Relaxed structures: I4/mmm Ba4As2O(001) on R-3m NaYS2(10-14)

5 cells of Ba4As2O(001) on 4 of NaYS2(10-14), with [120] along [4-40-1]; the film is strained by −1.6% and −2.5% in the plane and +1.4% along its normal. The learned potential PET-MAD placed the film on the substrate, for up to three pairs of terminations. DFT then relaxed up to 6 Å on each side of the interface, with the rest of the substrate held and the rest of the film rigid, and the same atoms of each slab alone.

The interface (30 As, 60 Ba, 28 Na, 15 O, 56 S and 28 Y atoms), relaxed in r2SCAN+rVV10:
217
Lattice="7.9174 7.9919 0 -7.9174 7.9919 0 0 0 57.6" pbc="T T F"
S -5.935 6.346 6.904
S -1.977 6.346 6.904
S 1.982 6.346 6.904
S 5.941 6.346 6.904
Na -3.955 4.247 7.025
Na 0.003 4.247 7.025
Na 3.962 4.247 7.025
Na 0.003 12.239 7.025
S -1.979 2.053 7.102
S 1.98 2.053 7.102
S -1.979 10.045 7.102
S 1.98 10.045 7.102
Y 0.002 0.126 7.188
Y -3.957 8.118 7.188
Y 0.002 8.118 7.188
Y 3.96 8.118 7.188
S 0 0.292 9.828
Y -1.979 2.21 9.833
Y 1.979 2.21 9.833
Na -5.94 6.169 9.821
Na -1.981 6.169 9.821
Na 1.978 6.169 9.821
Na 5.936 6.169 9.821
S -3.959 8.284 9.828
S 0 8.284 9.828
S 3.959 8.284 9.828
Y -1.979 10.202 9.833
Y 1.979 10.202 9.833
S -3.96 4.085 9.923
S -0.001 4.085 9.923
S 3.958 4.085 9.923
S -0.001 12.077 9.923
S -1.979 2.248 12.594
S 1.979 2.248 12.594
S -1.979 10.239 12.594
S 1.979 10.239 12.594
Na 0 0.148 12.664
Y -3.959 4.144 12.664
Y 0 4.144 12.664
Y 3.959 4.144 12.664
S -5.938 6.041 12.735
S -1.979 6.041 12.735
S 1.979 6.041 12.735
S 5.938 6.041 12.735
Na -3.959 8.14 12.664
Na 0 8.14 12.664
Na 3.959 8.14 12.664
Y 0 12.136 12.664
S -3.959 4.208 15.406
S 0 4.208 15.406
S 3.959 4.208 15.406
S 0 12.2 15.406
S 0 0.01 15.547
Na -1.979 2.109 15.477
Na 1.979 2.109 15.477
Y -5.938 6.105 15.477
Y -1.979 6.105 15.477
Y 1.979 6.105 15.477
Y 5.938 6.105 15.477
S -3.959 8.002 15.547
S 0 8.002 15.547
S 3.959 8.002 15.547
Na -1.979 10.101 15.477
Na 1.979 10.101 15.477
S -5.938 6.169 18.218
S -1.979 6.169 18.218
S 1.979 6.169 18.218
S 5.938 6.169 18.218
Y 0 0.074 18.289
Na -3.959 4.07 18.289
Na 0 4.07 18.289
Na 3.959 4.07 18.289
Y -3.959 8.066 18.289
Y 0 8.066 18.289
Y 3.959 8.066 18.289
Na 0 12.062 18.289
S -5.938 9.963 18.36
S -1.979 9.963 18.36
S 1.979 9.963 18.36
S 5.938 9.963 18.36
S 0.046 0.121 21.014
S -0.024 3.857 21.043
S 3.951 3.99 21.015
S -3.905 8.14 21.024
S 3.897 8.101 21.025
S -0.039 8.157 21.041
Y -5.895 9.974 21.05
Na 1.876 6.061 21.053
Y 5.873 9.942 21.114
Y -1.927 10.101 21.12
Na -1.903 14.051 21.11
Na -5.877 5.953 21.203
Na -2.033 5.964 21.156
Y 1.948 10.089 21.18
S 0.006 11.957 21.316
S 3.983 11.837 21.367
Y 0.015 3.874 23.613
Y 3.898 4.261 23.581
S 2.137 2.181 23.778
Na -3.799 7.899 23.772
Na -0.211 7.927 23.816
Na 3.705 7.899 23.797
Na -7.623 7.966 23.783
S -1.873 1.897 23.876
S -2.086 10.287 23.917
S 1.779 5.833 23.962
S 5.867 6.035 24.001
S 1.85 10.064 23.974
S -1.931 5.664 24.12
S 2.126 13.806 24.084
Y 4.056 11.762 24.337
Y -0.063 12.214 24.339
Ba 5.994 7.846 26.715
Ba -0.258 5.28 26.889
Ba -3.417 10.743 26.903
Ba -5.094 6.473 27.015
Ba 1.391 9.429 27.015
As 4.346 11.281 27.31
As -0.251 12.549 27.332
As 1.33 1.463 27.66
As 2.887 6.44 27.726
As -1.857 7.975 27.768
O 6.052 7.932 29.379
Ba -1.148 2.415 29.479
O -0.303 4.814 29.499
O -3.437 11.096 29.523
Ba 5.282 5.499 29.7
O -5.078 6.361 29.732
O 1.355 9.531 29.733
Ba 2.071 3.929 29.801
Ba 2.063 11.957 29.866
Ba -2.666 5.572 29.98
Ba 3.739 8.713 30.027
Ba -1.061 10.318 29.965
Ba 0.458 15.227 30.012
Ba 0.56 7.141 30.09
Ba -4.267 8.755 30.068
As 1.306 1.556 32.405
As 2.889 6.351 32.405
As -1.861 7.949 32.405
As 4.473 11.146 32.405
As -0.278 12.745 32.405
Ba -0.279 4.753 33.086
Ba -5.03 6.352 33.086
Ba 6.054 7.95 33.086
Ba 1.304 9.549 33.086
Ba -3.446 11.147 33.086
Ba 1.303 1.557 35.694
Ba 2.886 6.352 35.694
Ba -1.864 7.95 35.694
Ba 4.47 11.147 35.694
Ba -0.281 12.745 35.694
As -0.281 4.75 36.374
As -5.031 6.348 36.374
As 6.053 7.947 36.374
As 1.303 9.545 36.374
As -3.447 11.144 36.374
O 1.304 1.556 38.757
Ba -1.072 2.355 38.761
Ba 2.095 3.954 38.76
Ba -2.655 5.552 38.76
Ba 5.262 5.552 38.761
O 2.887 6.351 38.757
Ba 0.511 7.15 38.761
O -1.863 7.95 38.757
Ba -4.239 8.748 38.761
Ba 3.679 8.749 38.76
Ba -1.072 10.347 38.76
O 4.471 11.146 38.757
Ba 2.095 11.945 38.761
O -0.28 12.745 38.757
Ba 0.511 15.142 38.76
As -0.278 4.753 41.145
As -5.028 6.351 41.145
As 6.056 7.949 41.145
As 1.306 9.548 41.145
As -3.445 11.146 41.145
Ba 1.304 1.557 41.826
Ba 2.888 6.352 41.826
Ba -1.863 7.95 41.826
Ba 4.471 11.147 41.826
Ba -0.279 12.745 41.826
Ba -0.281 4.753 44.433
Ba -5.031 6.352 44.433
Ba 6.053 7.95 44.433
Ba 1.303 9.549 44.433
Ba -3.448 11.147 44.433
As 1.303 1.553 45.114
As 2.887 6.349 45.114
As -1.864 7.947 45.114
As 4.47 11.144 45.114
As -0.28 12.742 45.114
Ba 2.094 3.956 47.647
Ba -2.656 5.554 47.647
Ba 3.678 8.751 47.647
Ba -1.073 10.349 47.647
Ba 0.511 15.144 47.647
Ba -1.074 2.359 47.662
Ba 5.26 5.556 47.662
Ba 0.509 7.154 47.662
Ba -4.241 8.752 47.662
Ba 2.093 11.949 47.662
O -0.276 4.758 48.123
O -5.026 6.356 48.123
O 6.058 7.954 48.123
O 1.308 9.553 48.123
O -3.443 11.151 48.123
As 1.305 1.555 49.93
As 2.888 6.35 49.93
As -1.862 7.949 49.93
As 4.472 11.145 49.93
As -0.279 12.744 49.93
Ba -0.277 4.766 50.691
Ba -5.028 6.364 50.691
Ba 6.057 7.962 50.691
Ba 1.306 9.561 50.691
Ba -3.444 11.159 50.691

The strained slab of I4/mmm Ba4As2O(001) alone (30 As, 60 Ba and 15 O atoms), relaxed in r2SCAN+rVV10:
105
Lattice="7.9174 7.9919 0 -7.9174 7.9919 0 0 0 38.4" pbc="T T F"
Ba -0.281 4.751 7.321
Ba -5.028 6.354 7.323
Ba 6.052 7.943 7.321
Ba 1.307 9.551 7.319
Ba -3.451 11.15 7.322
As 1.305 1.551 8.028
As 2.888 6.345 8.028
As -1.864 7.943 8.028
As 4.47 11.141 8.027
As -0.28 12.74 8.028
O -0.28 4.749 9.867
O -5.029 6.348 9.871
O 6.054 7.944 9.867
O 1.305 9.544 9.864
O -3.446 11.144 9.869
Ba -1.075 2.352 10.294
Ba 2.094 3.952 10.323
Ba -2.656 5.548 10.325
Ba 5.264 5.548 10.303
Ba 0.508 7.148 10.294
Ba -4.239 8.747 10.3
Ba 3.677 8.742 10.322
Ba -1.072 10.342 10.317
Ba 2.094 11.942 10.298
Ba 0.512 15.141 10.321
As 1.303 1.548 12.845
As 2.886 6.343 12.845
As -1.864 7.941 12.845
As 4.47 11.138 12.845
As -0.28 12.736 12.845
Ba -0.282 4.745 13.527
Ba -5.033 6.343 13.527
Ba 6.052 7.942 13.527
Ba 1.301 9.54 13.527
Ba -3.449 11.139 13.527
Ba 1.3 1.548 16.134
Ba 2.883 6.344 16.134
Ba -1.867 7.942 16.134
Ba 4.467 11.139 16.134
Ba -0.284 12.737 16.134
As -0.283 4.742 16.815
As -5.034 6.34 16.815
As 6.051 7.939 16.815
As 1.3 9.537 16.815
As -3.45 11.135 16.815
O 1.301 1.548 19.198
Ba -1.075 2.347 19.201
Ba 2.092 3.945 19.2
Ba -2.658 5.544 19.2
Ba 5.259 5.543 19.201
O 2.884 6.343 19.198
Ba 0.508 7.142 19.201
O -1.866 7.941 19.198
Ba -4.242 8.74 19.201
Ba 3.676 8.741 19.2
Ba -1.075 10.339 19.2
O 4.468 11.138 19.198
Ba 2.092 11.937 19.201
O -0.283 12.737 19.198
Ba 0.509 15.134 19.2
As -0.281 4.745 21.585
As -5.031 6.343 21.585
As 6.053 7.941 21.585
As 1.303 9.54 21.585
As -3.448 11.138 21.585
Ba 1.301 1.548 22.266
Ba 2.885 6.343 22.266
Ba -1.866 7.942 22.266
Ba 4.468 11.139 22.266
Ba -0.282 12.737 22.266
Ba -0.284 4.745 24.873
Ba -5.034 6.344 24.873
Ba 6.05 7.942 24.873
Ba 1.3 9.54 24.873
Ba -3.451 11.139 24.873
As 1.3 1.545 25.554
As 2.884 6.34 25.554
As -1.867 7.939 25.554
As 4.467 11.135 25.554
As -0.283 12.734 25.554
Ba -1.077 2.351 28.103
Ba 2.091 3.948 28.087
Ba -2.659 5.546 28.087
Ba 5.257 5.548 28.103
Ba 0.506 7.146 28.103
Ba -4.244 8.744 28.103
Ba 3.675 8.743 28.087
Ba -1.076 10.341 28.087
Ba 2.09 11.941 28.103
Ba 0.508 15.136 28.087
O -0.279 4.75 28.564
O -5.029 6.348 28.564
O 6.055 7.946 28.564
O 1.305 9.545 28.564
O -3.446 11.143 28.564
As 1.302 1.547 30.371
As 2.885 6.342 30.371
As -1.865 7.941 30.371
As 4.469 11.137 30.371
As -0.282 12.736 30.371
Ba -0.28 4.757 31.131
Ba -5.031 6.356 31.131
Ba 6.054 7.954 31.131
Ba 1.303 9.553 31.131
Ba -3.447 11.151 31.131
